Relaxed surfaces of Zr5N4B (Cmcm)

Miller indices refer to the conventional cell with roughly a = 3.3 Å, b = 47.1 Å, c = 3.2 Å. A slab's termination, or an adsorbate's site, needn't be the most stable one. Unless it was free, the lattice is the bulk crystal's, which may come from another functional.

A (010) slab with N2Zr2 beyond the crystal's formula (2 B, 10 N and 12 Zr atoms), relaxed in r2SCAN:
24
Lattice="3.2253 0 0 0 3.2941 0 0 0 40.6765" pbc="T T F"
N 0.806 0 7.499
Zr 2.419 1.647 7.676
N 2.419 1.647 9.821
Zr 0.806 0 9.853
Zr 2.419 1.647 12.087
N 0.806 0 12.161
N 2.419 1.647 14.386
Zr 0.806 0 14.459
N 0.806 0 16.68
Zr 2.419 1.647 16.675
Zr 0.806 0 18.94
B 2.419 1.647 19.906
B 0.806 1.647 20.77
Zr 2.419 0 21.736
N 2.419 0 23.996
Zr 0.806 1.647 24.002
Zr 2.419 0 26.217
N 0.806 1.647 26.29
N 2.419 0 28.516
Zr 0.806 1.647 28.589
Zr 2.419 0 30.824
N 0.806 1.647 30.855
Zr 0.806 1.647 33.001
N 2.419 0 33.177

A (010) slab with N4Zr4 beyond the crystal's formula (2 B, 12 N and 14 Zr atoms), relaxed in r2SCAN:
28
Lattice="3.2253 0 0 0 3.2941 0 0 0 45.1697" pbc="T T F"
N 2.419 0 7.466
Zr 0.806 1.647 7.626
N 0.806 1.647 9.739
Zr 2.419 0 9.839
Zr 0.806 1.647 12.028
N 2.419 0 12.129
N 0.806 1.647 14.345
Zr 2.419 0 14.363
N 2.419 0 16.613
Zr 0.806 1.647 16.685
Zr 2.419 0 18.856
N 0.806 1.647 18.945
Zr 0.806 1.647 21.181
B 2.419 0 22.162
B 0.806 0 23.008
Zr 2.419 1.647 23.988
N 2.419 1.647 26.224
Zr 0.806 0 26.314
Zr 2.419 1.647 28.484
N 0.806 0 28.557
Zr 0.806 0 30.807
N 2.419 1.647 30.824
N 0.806 0 33.041
Zr 2.419 1.647 33.141
Zr 0.806 0 35.33
N 2.419 1.647 35.43
Zr 2.419 1.647 37.544
N 0.806 0 37.703

A (010) slab with N8Zr8 beyond the crystal's formula (2 B, 16 N and 18 Zr atoms), relaxed in r2SCAN:
36
Lattice="3.2253 0 0 0 3.2941 0 0 0 54.3321" pbc="T T F"
N 2.419 0 7.462
Zr 0.806 1.647 7.632
Zr 2.419 0 9.819
N 0.806 1.647 9.77
Zr 0.806 1.647 12.048
N 2.419 0 12.124
N 0.806 1.647 14.33
Zr 2.419 0 14.407
Zr 0.806 1.647 16.643
N 2.419 0 16.673
Zr 2.419 0 18.915
N 0.806 1.647 18.963
N 2.419 0 21.208
Zr 0.806 1.647 21.279
Zr 2.419 0 23.486
N 0.806 1.647 23.506
Zr 0.806 1.647 25.764
B 2.419 0 26.738
B 0.806 0 27.594
Zr 2.419 1.647 28.568
Zr 0.806 0 30.846
N 2.419 1.647 30.826
N 0.806 0 33.124
Zr 2.419 1.647 33.054
Zr 0.806 0 35.417
N 2.419 1.647 35.369
N 0.806 0 37.659
Zr 2.419 1.647 37.689
Zr 0.806 0 39.925
N 2.419 1.647 40.002
N 0.806 0 42.208
Zr 2.419 1.647 42.284
Zr 0.806 0 44.513
N 2.419 1.647 44.562
Zr 2.419 1.647 46.7
N 0.806 0 46.87

A (010) slab with BZr beyond the crystal's formula (4 B, 12 N and 16 Zr atoms), relaxed in r2SCAN:
32
Lattice="3.2253 0 0 0 3.2941 0 0 0 50.2582" pbc="T T F"
N 2.419 0 7.552
Zr 0.806 1.647 7.675
N 0.806 1.647 9.753
Zr 2.419 0 9.886
Zr 0.806 1.647 12.069
B 2.419 0 13.042
B 0.806 0 13.901
Zr 2.419 1.647 14.874
N 2.419 1.647 17.112
Zr 0.806 0 17.195
N 0.806 0 19.447
Zr 2.419 1.647 19.37
Zr 0.806 0 21.706
N 2.419 1.647 21.701
N 0.806 0 23.948
Zr 2.419 1.647 24.023
Zr 0.806 0 26.235
N 2.419 1.647 26.31
N 0.806 0 28.557
Zr 2.419 1.647 28.552
N 2.419 1.647 30.811
Zr 0.806 0 30.889
N 0.806 0 33.146
Zr 2.419 1.647 33.063
Zr 0.806 0 35.384
B 2.419 1.647 36.357
B 0.806 1.647 37.216
Zr 2.419 0 38.19
Zr 0.806 1.647 40.372
N 2.419 0 40.506
Zr 2.419 0 42.583
N 0.806 1.647 42.706

A (010) slab (2 B, 8 N and 10 Zr atoms), relaxed in r2SCAN:
20
Lattice="3.2253 0 0 0 3.2941 0 0 0 36.1048" pbc="T T F"
N 2.419 1.647 7.492
Zr 0.806 0 7.661
N 0.806 0 9.845
Zr 2.419 1.647 9.824
N 2.419 1.647 12.146
Zr 0.806 0 12.153
N 0.806 0 14.364
Zr 2.419 1.647 14.436
Zr 0.806 0 16.657
B 2.419 1.647 17.615
B 0.806 1.647 18.49
Zr 2.419 0 19.448
N 2.419 0 21.741
Zr 0.806 1.647 21.669
Zr 2.419 0 23.951
N 0.806 1.647 23.959
N 2.419 0 26.259
Zr 0.806 1.647 26.281
Zr 2.419 0 28.444
N 0.806 1.647 28.613

A (010) slab with B2Zr2 beyond the crystal's formula (4 B, 8 N and 12 Zr atoms), relaxed in r2SCAN:
24
Lattice="3.2253 0 0 0 3.2941 0 0 0 41.1197" pbc="T T F"
Zr 0.806 0 7.537
B 2.419 1.647 8.475
B 0.806 1.647 9.296
Zr 2.419 0 10.304
N 2.419 0 12.566
Zr 0.806 1.647 12.603
Zr 2.419 0 14.795
N 0.806 1.647 14.868
N 2.419 0 17.127
Zr 0.806 1.647 17.142
N 0.806 1.647 19.383
Zr 2.419 0 19.452
N 2.419 0 21.737
Zr 0.806 1.647 21.668
Zr 2.419 0 23.977
N 0.806 1.647 23.993
N 2.419 0 26.252
Zr 0.806 1.647 26.325
Zr 2.419 0 28.517
N 0.806 1.647 28.554
Zr 0.806 1.647 30.816
B 2.419 0 31.824
B 0.806 0 32.644
Zr 2.419 1.647 33.583
